Relaxed surfaces of ZnMo2O4 (C2/c)

Miller indices refer to the conventional cell with roughly a = 22.9 Å, b = 5.3 Å, c = 5.4 Å, beta = 106.6°. A slab's termination, or an adsorbate's site, needn't be the most stable one. Unless it was free, the lattice is the bulk crystal's, which may come from another functional.

A (111) slab (48 Mo, 96 O and 24 Zn atoms), relaxed in r2SCAN:
168
Lattice="13.8915 0 0 -5.9437 12.7136 0 0 0 24.984" pbc="T T F"
O 4.768 5.886 7.379
O -5.15 12.243 7.379
O 8.732 2.036 7.467
O -1.185 8.393 7.467
O 11.141 3.08 7.797
O 1.223 9.437 7.797
Zn 2.997 6.06 7.936
Zn 6.971 12.417 7.936
Mo 7.393 0.751 8.011
Mo -2.525 7.107 8.011
Mo 9.363 4.03 8.103
O 7.388 4.678 8.072
Mo -0.555 10.387 8.103
O -2.53 11.035 8.072
O 11.207 0.271 8.361
O 3.416 1.214 8.449
Zn 1.286 2.812 8.366
O 1.29 6.628 8.361
O 7.39 7.571 8.449
Zn 5.26 9.169 8.366
O 2.573 4.141 8.652
Mo 6.048 6.104 8.71
O 6.547 10.498 8.652
Mo -3.869 12.461 8.71
Mo 11.626 4.728 8.783
Mo 1.709 11.085 8.783
O 6.107 2.099 8.873
O -0.368 3.787 8.898
O -3.81 8.456 8.873
O 3.606 10.143 8.898
O 9.873 5.846 8.988
O -0.045 12.203 8.988
Mo 10.059 1.846 9.071
Mo 4.325 3.133 9.071
Mo 0.141 8.203 9.07
Mo 8.299 9.49 9.071
O 0.863 1.307 9.454
O 4.836 7.664 9.454
O 8.606 0.321 9.583
Zn 0.803 5.222 9.565
O -1.311 6.677 9.583
Zn 4.777 11.579 9.565
Mo 6.638 3.918 9.79
Mo -3.279 10.275 9.79
O 8.634 3.223 9.858
O -1.284 9.58 9.858
O 4.834 4.929 9.997
O -5.084 11.286 9.997
Mo 4.798 0.872 10.07
Zn -0.76 2.282 10.125
Mo 8.772 7.229 10.07
Zn 3.214 8.639 10.125
O 11.432 1.617 10.63
O 7.342 5.819 10.554
O 1.514 7.974 10.63
O -2.575 12.176 10.554
O 3.496 2.379 10.817
O 7.47 8.736 10.817
O 11.647 4.446 10.962
O 1.729 10.803 10.962
Zn 1.74 1.721 11.253
Mo 10.11 3.063 11.349
Zn 5.714 8.078 11.253
Mo 0.192 9.42 11.349
O 6.321 0.705 11.533
O 0.238 5.382 11.456
O 10.295 7.061 11.533
O 4.212 11.739 11.456
Mo 8.337 0.033 11.634
Mo -1.581 6.39 11.634
Zn 4.105 5.215 11.744
Zn 8.079 11.572 11.744
O 0.074 2.596 11.912
O 6.488 3.607 11.868
O 4.048 8.953 11.912
O -3.429 9.964 11.868
Mo 4.987 2.184 12.278
Mo 8.961 8.541 12.278
O 1.43 0.191 12.445
Mo 10.629 0.812 12.385
O 5.404 6.548 12.445
Mo 0.712 7.168 12.385
O 8.809 1.867 12.508
O 9.057 4.49 12.476
O 2.544 6.166 12.539
O -1.109 8.224 12.508
O -0.861 10.847 12.476
O 6.518 12.522 12.539
Mo 7.236 5.545 12.599
Mo -2.682 11.902 12.599
Mo -1.013 4.173 12.706
Mo 2.961 10.53 12.706
O 11.377 2.75 13.116
O 3.9 3.761 13.072
O 1.459 9.106 13.116
O 7.874 10.117 13.072
Zn -0.132 1.142 13.24
Zn 3.842 7.498 13.24
Mo 9.529 6.324 13.35
Mo -0.389 12.681 13.35
O 3.736 0.974 13.528
O -2.347 5.652 13.451
O 7.71 7.331 13.528
O 1.627 12.009 13.451
Mo 7.755 3.293 13.635
Mo -2.162 9.65 13.635
Zn 2.234 4.636 13.731
Zn 6.208 10.992 13.731
O 6.218 1.911 14.022
O -3.699 8.268 14.022
O 0.478 3.978 14.167
O 4.452 10.335 14.167
O 10.523 0.538 14.43
O 6.433 4.739 14.354
O 0.605 6.894 14.43
O -3.484 11.096 14.354
Zn 4.734 4.074 14.859
Mo -0.824 5.484 14.914
Zn 8.708 10.431 14.859
Mo 3.15 11.841 14.914
O 13.032 1.427 14.987
O 3.114 7.784 14.987
O 9.231 3.133 15.126
O -0.686 9.49 15.126
Mo 11.227 2.439 15.194
Mo 1.309 8.796 15.194
Zn 3.171 1.135 15.419
O 9.259 6.036 15.401
Zn 7.145 7.491 15.419
O -0.658 12.393 15.401
O 3.111 5.05 15.53
O 7.085 11.407 15.53
Mo -0.351 3.223 15.913
Mo 7.807 4.511 15.914
Mo 3.623 9.58 15.913
Mo -2.111 10.867 15.914
O 7.993 0.511 15.996
O -1.925 6.868 15.996
O 4.342 2.57 16.086
O 11.758 4.257 16.111
O 8.316 8.927 16.086
O 1.841 10.614 16.111
Mo 6.239 1.628 16.201
Mo -3.679 7.985 16.201
Mo 11.817 0.253 16.274
O 1.401 2.216 16.332
Mo 1.9 6.609 16.274
O 5.375 8.572 16.332
O 0.558 5.143 16.535
O 4.532 11.5 16.535
Zn 2.688 3.545 16.618
O 6.658 6.085 16.623
Zn 6.662 9.902 16.618
O -3.259 12.442 16.623
O 10.477 1.679 16.912
Mo 8.503 2.326 16.881
O 0.56 8.036 16.912
Mo -1.415 8.683 16.881
Zn 0.977 0.297 17.048
Mo 10.472 5.606 16.973
Zn 4.951 6.654 17.048
Mo 0.555 11.963 16.973
O 6.725 3.277 17.187
O -3.193 9.634 17.187
O 9.133 4.321 17.517
O -0.785 10.678 17.517
O 13.098 0.471 17.605
O 3.18 6.828 17.605

A (111) slab (48 Mo, 96 O and 24 Zn atoms), relaxed in r2SCAN:
168
Lattice="13.8915 0 0 -5.9437 12.7136 0 0 0 26.4053" pbc="T T F"
Zn 12.362 2.598 7.748
O 10.711 1.759 7.886
O 1.541 7.755 8.094
O 11.448 4.473 8.296
O 1.692 10.641 8.3
O -0.062 5.471 8.433
Zn 2.113 2.232 8.546
Zn 3.498 4.339 8.641
O 4.866 5.781 8.557
Mo 0.337 9.263 8.629
Mo -1.743 6.531 8.849
O 10.246 7.216 8.759
O 4.089 11.612 8.761
O -0.01 2.73 8.858
Zn 3.541 7.22 8.913
O 6.297 0.595 8.991
Mo 9.861 3.287 9.047
Mo 2.28 12.526 8.999
O -3.623 10.3 9.114
Zn 8.32 11.602 9.118
O 6.301 3.395 9.153
O 4.021 8.953 9.231
O 1.469 0.431 9.288
O -0.905 10.911 9.449
Mo 6.53 5.392 9.463
Mo -2.672 12.129 9.522
Mo 10.519 0.628 9.602
Mo 4.866 1.976 9.618
O 2.328 5.793 9.606
Mo 0.612 6.932 9.601
O 6.561 12.56 9.574
O 8.68 4.838 9.719
O -1.157 8.308 9.724
Mo 9.044 8.629 9.652
O 8.688 1.687 9.755
Mo -1.029 4.383 9.833
Mo 2.917 10.275 9.977
O 7.735 10.094 10.129
Zn -0.219 1.301 10.231
O 11.409 2.779 10.293
O 7.572 7.217 10.342
O 1.396 8.942 10.337
O 3.862 3.533 10.528
Mo 9.57 6.451 10.562
Mo -0.477 12.524 10.636
Mo 7.721 3.215 10.694
O -2.401 5.664 10.675
Mo -2.169 9.951 10.74
Zn 6.106 10.979 10.696
O 1.504 11.815 10.712
O 3.688 0.85 10.864
Zn 2.263 4.562 11.098
O -3.518 8.415 11.222
O 0.418 3.974 11.307
O 4.429 10.422 11.341
O 6.196 1.827 11.352
O 6.478 4.742 11.442
O 10.575 0.499 11.664
O 0.631 6.826 11.685
O -3.547 11.145 11.66
Zn 8.603 10.532 12.019
O 13.094 1.434 12.118
Mo -0.866 5.476 12.071
Zn 6.909 7.585 12.127
Mo 3.088 11.846 12.063
Zn 4.754 4.169 12.162
O 3.064 7.744 12.239
O -0.717 9.521 12.249
O 9.27 3.082 12.271
Mo 11.264 2.427 12.358
Mo 1.321 8.816 12.361
O 6.911 11.331 12.549
Zn 3.06 1.39 12.572
O 9.379 6.065 12.616
O -0.553 12.371 12.677
O 3.04 5.007 12.837
Mo 7.902 4.573 12.928
O 8.277 8.85 13.028
Mo 3.597 9.555 12.987
Mo -2.049 10.993 13.002
O 7.968 0.568 13.148
Mo -0.354 3.215 13.096
O 5.422 8.56 13.054
O 11.721 4.278 13.23
O -1.936 6.911 13.177
Mo 10.139 7.974 13.31
O 1.816 10.62 13.259
Mo 11.833 0.196 13.405
Mo 6.187 1.633 13.42
O 1.507 2.339 13.379
O 4.363 2.628 13.353
Mo 1.882 6.616 13.479
O 6.745 6.182 13.57
O 4.394 11.531 13.73
O 0.405 5.124 13.791
Zn 6.725 9.798 13.834
O -3.07 12.572 13.858
Mo 8.464 2.373 14.046
Mo -1.48 8.761 14.049
O 0.514 8.107 14.136
O 10.502 1.668 14.158
O 6.72 3.445 14.168
Zn 5.03 7.02 14.244
Zn 2.875 3.604 14.28
Mo 10.65 5.713 14.336
O -3.309 9.754 14.289
Mo 0.753 12.056 14.344
Zn 1.182 0.657 14.388
O 13.331 0.044 14.747
O 9.154 4.363 14.722
O -0.791 10.689 14.743
O 3.306 6.447 14.965
O 5.356 0.766 15.066
O 9.366 7.215 15.1
O 3.588 9.362 15.055
O -0.589 2.774 15.185
Zn 7.522 6.626 15.309
O 6.096 10.339 15.543
Zn 3.678 0.21 15.711
Mo 11.953 1.238 15.667
O -1.706 5.525 15.732
Mo 2.063 7.974 15.713
O 2.337 12.087 15.695
Mo 0.214 4.738 15.845
Mo 4.318 11.379 15.771
O 5.923 7.656 15.879
O 8.388 2.247 16.07
O 2.213 3.972 16.065
O -1.625 8.41 16.114
Zn -3.888 9.888 16.176
O 2.05 1.094 16.278
Mo 6.868 0.914 16.43
Mo -3.078 6.806 16.574
O 10.942 2.881 16.683
O 1.104 6.351 16.688
O 1.096 9.502 16.651
Mo 0.741 2.56 16.755
Mo 9.173 4.257 16.806
O 7.456 5.395 16.801
Mo 4.918 9.212 16.789
Mo -0.735 10.561 16.805
O -2.72 11.342 16.833
Mo 3.254 5.796 16.944
Mo 6.513 11.773 16.885
O 10.69 0.278 16.958
O 8.316 10.757 17.119
O 5.763 2.235 17.176
O 13.408 0.889 17.293
O 3.483 7.794 17.254
Zn -4.479 12.301 17.289
Mo -0.076 7.902 17.36
O 3.487 10.593 17.416
Mo 1.561 11.376 17.408
Zn 6.243 3.969 17.493
O 9.795 8.458 17.549
O -0.462 3.972 17.648
Mo 11.527 4.657 17.558
O -0.248 12.291 17.646
Mo 9.447 1.926 17.778
O 4.919 5.408 17.85
Zn 6.287 6.85 17.766
Zn 7.672 8.956 17.861
O 9.846 5.718 17.974
O 8.093 0.548 18.107
O -1.663 6.716 18.111
O 8.243 3.434 18.312
O -0.927 9.43 18.521
Zn -2.577 8.59 18.659

A (11-2) slab (48 Mo, 96 O and 24 Zn atoms), relaxed in r2SCAN:
168
Lattice="11.7799 0 0 -3.5105 11.162 0 0 0 30.3363" pbc="T T F"
O 6.873 4.064 7.537
O 5.074 6.256 8.181
O 1.569 3.952 8.387
O 8.869 5.911 8.419
Mo 3.395 4.815 8.513
Mo 6.919 5.657 8.496
O 2.02 6.474 8.53
O 4.554 3.115 8.664
Zn -1.371 6.849 8.913
Mo 6.56 2.661 8.954
Zn 10.418 1.179 9.051
Mo 2.639 2.467 9.128
O 8.809 2.568 9.077
O -0.268 8.306 9.148
O 7.37 10.403 9.074
O 0.685 1.56 9.405
Mo 1.809 8.234 9.423
Mo 5.809 9.195 9.644
Zn 9.405 4.35 9.653
O 7.109 7.575 9.728
O 3.905 8.278 9.722
Zn -2.668 10.793 9.73
O 4.576 10.837 9.759
O 6.858 4.326 9.97
O -0.619 5.303 9.97
Mo 1.501 5.228 10.097
Mo 5.241 6.798 10.169
O 3.581 5.463 10.424
O 5.899 1.378 10.497
Mo 8.016 1.47 10.645
Mo 4.198 0.151 10.765
O 2.021 9.748 10.911
O 10.061 1.446 10.997
O 3.047 1.962 10.964
O -1.232 10.503 10.96
O 1.334 7.107 11.078
Mo 0.1 8.911 11.09
Zn 0.053 2.267 11.151
Zn 8.277 7.34 11.231
Mo 4.067 9.602 11.39
O 8.741 5.409 11.455
O 0.883 3.896 11.649
O -1.634 7.892 11.607
O 6.16 9.708 11.588
Mo 2.984 3.914 11.749
Zn -1.172 5.909 11.816
Mo 6.956 4.501 12.011
O 5.744 6.321 12.075
O 8.209 2.92 12.221
O 5.013 3.683 12.25
Zn 10.493 0.103 12.339
O 7.514 0.253 12.398
Mo 6.324 2.073 12.444
Mo 2.581 0.702 12.618
O 0.517 0.909 12.558
O 4.658 0.823 12.731
O 3.495 8.168 12.844
Mo 5.619 8.225 12.925
O 7.693 8.053 13.024
Mo 1.854 6.907 13.116
O 0.583 8.675 13.194
O 3.217 5.308 13.293
Zn -2.242 8.798 13.284
O -0.021 6.008 13.367
O 2.513 2.623 13.505
Mo 1.31 4.452 13.605
Zn 9.419 2.944 13.695
Mo 5.248 5.082 13.815
O 9.838 1.011 13.977
O 7.329 5.159 13.984
O -1.484 10.432 13.966
O -0.48 3.491 14.099
Mo 0.601 10.548 14.132
Mo 8.033 0.072 14.399
Zn -0.068 1.558 14.355
O 6.83 1.875 14.473
O 5.837 9.632 14.489
Zn 8.08 6.821 14.557
O 5.2 6.978 14.687
O 2.616 10.356 14.666
O -1.889 7.588 14.831
Mo 3.956 8.763 14.802
Mo 0.176 7.423 14.938
O 2.294 7.499 15.081
O 4.665 3.679 15.255
Mo 6.783 3.755 15.399
Mo 3.002 2.415 15.534
O 8.848 3.591 15.505
O 1.759 4.2 15.649
O 4.342 0.822 15.671
O 1.121 1.546 15.848
Zn -1.121 4.357 15.779
O 0.129 9.304 15.864
Mo -1.074 11.106 15.937
Zn 7.026 9.621 15.981
Mo 6.358 0.631 16.204
O 7.439 7.687 16.237
O 8.443 0.746 16.37
O -0.37 6.019 16.352
O -2.879 10.167 16.36
Mo 1.71 6.096 16.521
Zn -2.46 8.234 16.642
Mo 5.648 6.726 16.731
O 4.446 8.556 16.831
O 6.979 5.171 16.97
O 3.741 5.871 17.044
Zn 9.2 2.381 17.052
O 6.375 2.503 17.142
Mo 5.104 4.272 17.221
O -0.734 3.126 17.312
Mo 1.339 2.953 17.412
O 3.463 3.01 17.493
O 2.301 10.355 17.605
Mo 4.377 10.476 17.718
O 6.441 10.27 17.779
Mo 0.635 9.105 17.893
O -0.555 10.926 17.938
Zn 8.246 11.075 17.997
O 1.946 7.496 18.086
O -1.25 8.258 18.116
O 1.215 4.858 18.261
Mo 0.003 6.677 18.325
Zn 8.13 5.27 18.52
Mo 3.975 7.265 18.588
O 0.799 1.471 18.749
O 8.593 3.286 18.73
O 6.076 7.282 18.687
Mo 2.892 1.577 18.947
O -1.783 5.769 18.881
Zn 10.462 3.838 19.106
Mo 6.859 2.268 19.247
Zn 6.905 8.911 19.185
O 5.624 4.071 19.258
O 8.677 9.733 19.34
O 8.191 0.675 19.377
O 4.937 1.43 19.426
O 3.912 9.217 19.373
Mo 2.76 11.028 19.571
Mo -1.058 9.708 19.691
O 1.06 9.8 19.84
O 3.377 5.716 19.912
Mo 1.718 4.381 20.167
Mo 5.458 5.95 20.239
O 7.577 5.875 20.366
O 0.099 6.853 20.367
O 2.383 0.342 20.577
Zn 9.627 0.385 20.607
O 3.054 2.901 20.614
O -0.149 3.603 20.608
Mo 1.15 1.984 20.693
Zn 9.334 6.828 20.684
Mo 5.149 2.945 20.913
O 6.274 9.618 20.931
O 7.226 2.872 21.189
Mo 4.32 8.712 21.209
O 11.369 0.776 21.262
O -1.851 8.611 21.259
Zn 8.32 9.999 21.286
Zn 8.33 4.329 21.423
Mo 0.398 8.517 21.382
O 2.405 8.063 21.672
O 4.938 4.705 21.806
Mo 0.04 5.522 21.841
Mo 3.563 6.363 21.823
O 9.87 5.267 21.917
O 5.389 7.226 21.949
O 1.885 4.921 22.156
O 0.086 7.114 22.799

A (11-2) slab (48 Mo, 96 O and 24 Zn atoms), relaxed in r2SCAN:
168
Lattice="11.7799 0 0 -3.5105 11.162 0 0 0 28.7535" pbc="T T F"
O 4.956 5.97 7.425
O 8.828 6.108 7.527
Mo 6.866 6.594 7.505
O 1.446 3.89 7.571
Mo 3.277 4.733 7.677
O 1.926 6.381 7.693
O 4.502 3.104 8.092
Zn -1.357 6.939 8.051
O 3.2 0.36 8.205
Mo 2.533 2.401 8.31
O 7.713 10.036 8.266
Zn 10.683 0.658 8.429
O -0.266 8.384 8.38
O 8.341 2.963 8.544
O 0.687 1.461 8.616
Mo 1.815 8.146 8.626
Zn -2.151 10.669 8.596
Mo 5.947 9.046 8.67
Mo 6.322 2.967 8.804
Zn 9.254 4.615 8.816
O 3.923 8.218 8.886
O 4.757 10.851 8.865
O -0.668 5.343 9.133
O 7.128 7.527 9.225
O 6.416 4.891 9.263
Mo 1.448 5.143 9.271
Mo 5.219 6.706 9.33
O 3.517 5.395 9.592
O 5.858 1.207 9.657
Mo 8.004 1.423 9.792
Mo 4.104 0.037 9.942
O 10.045 1.465 10.045
O 2.043 9.719 10.032
O 2.979 1.981 10.249
Zn 0.081 2.237 10.323
O 1.349 7.029 10.294
Mo 0.133 8.844 10.365
O -1.263 10.367 10.386
Mo 4.195 9.497 10.484
O 8.727 5.34 10.689
Zn 8.339 7.277 10.65
O 6.209 9.688 10.832
O 0.811 3.902 10.875
O -1.581 7.799 10.912
Mo 2.926 3.895 10.959
Zn -1.122 5.835 11.019
Mo 6.912 4.449 11.162
O 5.714 6.326 11.306
O 8.151 2.845 11.436
Zn 10.5 0.115 11.501
O 7.565 0.184 11.518
Mo 6.293 1.984 11.536
O 4.962 3.635 11.504
O 0.495 0.927 11.775
Mo 2.573 0.698 11.867
O 4.696 0.737 11.935
O 3.514 8.163 12.019
Mo 5.623 8.238 12.139
Mo 1.868 6.897 12.343
O 7.701 8.062 12.335
O 3.219 5.293 12.51
O 0.611 8.657 12.464
Zn -2.209 8.812 12.528
O -0.01 6.009 12.615
O 2.497 2.632 12.744
Mo 1.304 4.451 12.828
Zn 9.393 2.949 12.894
Mo 5.249 5.061 13.003
O 9.821 1.026 13.124
O 7.33 5.161 13.142
O -1.485 10.439 13.247
O -0.503 3.503 13.294
Mo 0.604 10.533 13.387
Mo 8.029 0.068 13.555
Zn -0.09 1.566 13.563
O 6.781 1.869 13.584
O 5.841 9.637 13.71
Zn 8.108 6.787 13.806
O 5.209 6.955 13.884
O 2.624 10.339 13.86
Mo 3.965 8.763 14
O -1.86 7.581 14.073
Mo 0.203 7.423 14.188
O 2.313 7.496 14.301
O 4.645 3.682 14.452
Mo 6.756 3.756 14.565
O 8.819 3.598 14.68
Mo 2.994 2.415 14.753
O 4.334 0.84 14.894
O 1.75 4.223 14.869
Zn -1.15 4.391 14.948
O 1.117 1.542 15.043
O 0.177 9.309 15.17
Zn 7.049 9.612 15.19
Mo -1.071 11.11 15.199
Mo 6.354 0.645 15.367
O 8.444 0.739 15.507
O 7.461 7.676 15.46
O -0.372 6.018 15.612
O -2.862 10.152 15.63
Mo 1.709 6.118 15.751
Mo 5.654 6.728 15.926
Zn -2.435 8.229 15.86
O 4.461 8.546 16.009
O 6.969 5.169 16.139
Zn 9.168 2.366 16.226
O 3.74 5.885 16.244
O 6.347 2.521 16.29
O -0.742 3.116 16.419
Mo 5.091 4.282 16.411
Mo 1.335 2.941 16.615
O 3.444 3.015 16.735
O 2.263 10.441 16.818
Mo 4.386 10.481 16.887
O 6.463 10.252 16.979
O 1.996 7.544 17.249
Mo 0.666 9.194 17.217
O -0.606 10.995 17.236
O -1.192 8.333 17.317
Zn 8.238 11.063 17.253
O 1.245 4.853 17.447
Mo 0.046 6.729 17.591
Zn 8.08 5.344 17.734
O 8.54 3.379 17.842
Mo 4.033 7.284 17.794
O 0.75 1.491 17.922
O 6.147 7.277 17.878
Zn 10.4 3.902 18.103
O -1.769 5.838 18.065
Mo 2.764 1.681 18.27
O 8.221 0.811 18.368
Mo 6.825 2.335 18.388
Zn 6.877 8.941 18.43
O 5.609 4.149 18.459
O 3.98 9.197 18.505
O 4.915 1.46 18.721
O 8.693 9.713 18.708
Mo 2.854 11.142 18.812
Mo -1.045 9.755 18.961
O 1.101 9.971 19.097
O 3.442 5.783 19.162
Mo 1.74 4.473 19.423
O -0.169 3.651 19.528
Mo 5.51 6.036 19.483
O 0.542 6.287 19.49
O 7.627 5.835 19.62
O 2.201 0.328 19.889
O 3.035 2.961 19.868
Zn 9.484 6.563 19.937
Mo 0.637 8.212 19.949
Mo 1.012 2.132 20.084
Mo 5.143 3.032 20.127
O 6.271 9.717 20.138
Zn 9.11 0.51 20.157
O -1.382 8.216 20.209
Zn 8.055 10.521 20.325
O 7.225 2.795 20.373
Mo 4.425 8.778 20.444
O 11.025 1.142 20.488
O 3.758 10.818 20.549
Zn 8.316 4.239 20.703
O 2.456 8.074 20.661
O 5.032 4.797 21.06
Mo 3.682 6.446 21.076
Mo 0.092 4.585 21.249
O 9.91 5.07 21.227
O 5.512 7.289 21.183
O 2.003 5.209 21.328

A (112) slab (48 Mo, 96 O and 24 Zn atoms, net moment 2 μB), relaxed in r2SCAN with the first 82 atoms held:
168
Lattice="11.7799 0 0 -1.0573 11.6531 0 0 0 29.7997" pbc="T T F"
Zn 9.317 2.113 11.847
Zn 10.647 8.365 11.935
O 7.157 10.924 11.862
O 8.923 4.066 12.008
O 4.735 4.308 11.962
O 6.429 2.106 12.054
Mo 6.851 4.246 12.09
O 0.864 0.197 12.246
O 3.283 6.825 12.152
Mo 5.313 6.29 12.278
O 5.775 8.429 12.306
Mo 2.956 0.112 12.391
O 7.406 6.206 12.423
O 1.437 9.627 12.363
O 3.93 11.231 12.517
Mo 1.418 2.157 12.578
O 1.84 4.297 12.615
O 3.534 2.094 12.707
O 11.126 2.337 12.661
Zn 8.345 9.69 12.734
Zn 10.732 4.29 12.821
O 0.055 7.132 12.807
Mo 6.898 0.322 13.054
Mo 1.94 7.866 13.366
O 10.223 9.644 13.411
O 8.684 1.272 13.544
Mo 5.187 3.05 13.588
Mo 0.229 10.594 13.901
O 7.073 3.785 14.147
Zn 8.175 6.627 14.133
Zn 10.562 1.226 14.221
O 3.593 8.822 14.247
O 5.287 6.619 14.34
O 7.781 8.579 14.294
Mo 5.709 8.76 14.376
O 2.141 11.338 14.438
O -0.278 4.711 14.532
O 5.69 1.29 14.592
O 1.353 2.487 14.649
Mo 4.171 10.804 14.564
Mo 1.814 4.626 14.676
O 6.264 10.72 14.709
O 3.845 4.092 14.802
Mo 0.276 6.671 14.864
O 9.984 6.851 14.947
O 0.698 8.811 14.9
Zn 8.261 2.551 15.02
O 2.392 6.608 14.993
Zn 9.59 8.804 15.107
O 10.693 11.645 15.093
Mo 5.756 4.836 15.34
Mo 1.855 0.727 15.652
O 10.138 2.505 15.696
O 7.543 5.786 15.83
Mo 4.046 7.564 15.874
Mo 0.145 3.455 16.186
O 5.931 8.299 16.433
Zn 7.033 11.141 16.419
O 3.509 1.683 16.533
Zn 9.42 5.74 16.506
O 7.697 1.44 16.579
O 4.145 11.133 16.626
Mo 5.624 1.62 16.662
O 2.056 4.199 16.724
Mo 4.087 3.665 16.85
O 10.36 9.225 16.817
O 4.548 5.804 16.877
O 0.211 7.001 16.935
O 6.179 3.58 16.994
Mo 0.672 9.14 16.962
O 2.703 8.606 17.088
O 0.614 1.672 17.186
Mo -0.865 11.184 17.15
O 8.842 11.365 17.232
Zn 7.119 7.065 17.306
O 1.25 11.122 17.279
Zn 9.506 1.664 17.393
O 10.608 4.506 17.379
Mo 4.614 9.35 17.625
Mo 0.713 5.241 17.938
O 8.996 7.019 17.982
O 6.401 10.3 18.115
O 9.453 1.455 7.279
Zn 10.897 0.674 8.154
Mo 8.487 2.457 8.464
O 0.81 0.549 8.856
O 9.834 3.773 9.127
Mo 6.564 5.496 9.445
O 8.952 11.036 9.429
O 8.254 6.468 9.507
O 4.859 11.393 9.584
Mo 2.622 1.322 9.708
Zn 9.292 9.217 9.701
O 1.104 7.238 9.793
O 6.562 9.218 9.8
Mo 6.864 11.32 9.795
Mo 6.434 1.656 9.916
O 4.36 2.241 9.864
Zn -0.247 3.555 9.878
O 6.913 3.743 10.041
O 5.112 6.648 10.138
O 8.499 1.579 10.246
O 2.59 5.106 10.161
Mo 3.069 7.177 10.152
O -0.593 9.328 10.323
Zn 9.477 5.253 10.417
Mo 1.532 9.086 10.401
O 1.789 11.198 10.389
O 1.242 2.615 10.466
O 3.599 9.107 10.507
Zn -0.809 11.273 10.451
Mo 6.987 7.53 10.807
Mo 3.1 3.398 11.083
O -0.423 5.116 11.097
Mo 5.211 10.149 11.212
O 8.772 8.346 11.339
Mo 1.391 6.086 11.583
Mo 3.941 0.457 18.171
Mo 10.786 7.995 18.5
O 5.816 1.213 18.708
Zn 6.92 4.034 18.745
O 2.388 6.2 18.795
Zn 8.261 10.26 18.752
O 4.077 4.041 18.861
O 6.561 5.968 18.922
O 10.295 2.125 19.046
O 0.936 8.736 19.015
Mo 4.473 6.121 19.062
O 3.423 10.334 19.063
Mo 0.59 2.004 19.223
Mo 2.996 8.14 19.216
O -0.917 11.528 19.215
O 2.594 1.578 19.311
O 5.075 8.08 19.283
O -0.506 6.178 19.398
O 1.225 3.973 19.482
Mo 10.828 4.058 19.515
Zn 5.888 11.604 19.54
O 8.779 4.211 19.634
Zn 8.368 6.176 19.736
O 9.476 9.108 19.658
Mo 4.535 2.337 19.928
O 8.847 0.03 20.123
Mo -0.399 9.79 20.31
O 6.326 3.167 20.397
Mo 2.747 5.008 20.509
Mo 10.65 0.803 20.675
Zn 5.953 8.643 20.865
Zn 8.054 2.841 20.963
O 3.039 8.722 20.971
Mo 3.283 10.798 21.013
O 1.213 10.866 21.014
O 5.401 10.538 21.137
Mo 2.819 1.143 21.284
O 3.256 3.335 21.316
O 9.287 6.729 21.291
O 0.767 1.674 21.383
Mo -0.437 6.777 21.356
O 11.008 4.655 21.467
O 1.666 6.049 21.47
O 4.776 1.028 21.639
Mo 9.638 8.638 21.65
Zn 7.312 10.748 21.749
O 9.952 10.764 21.676
O 7.573 8.882 21.85
O 9.38 1.946 21.98
Mo 11.111 2.866 21.99
O -0.152 8.619 22.069
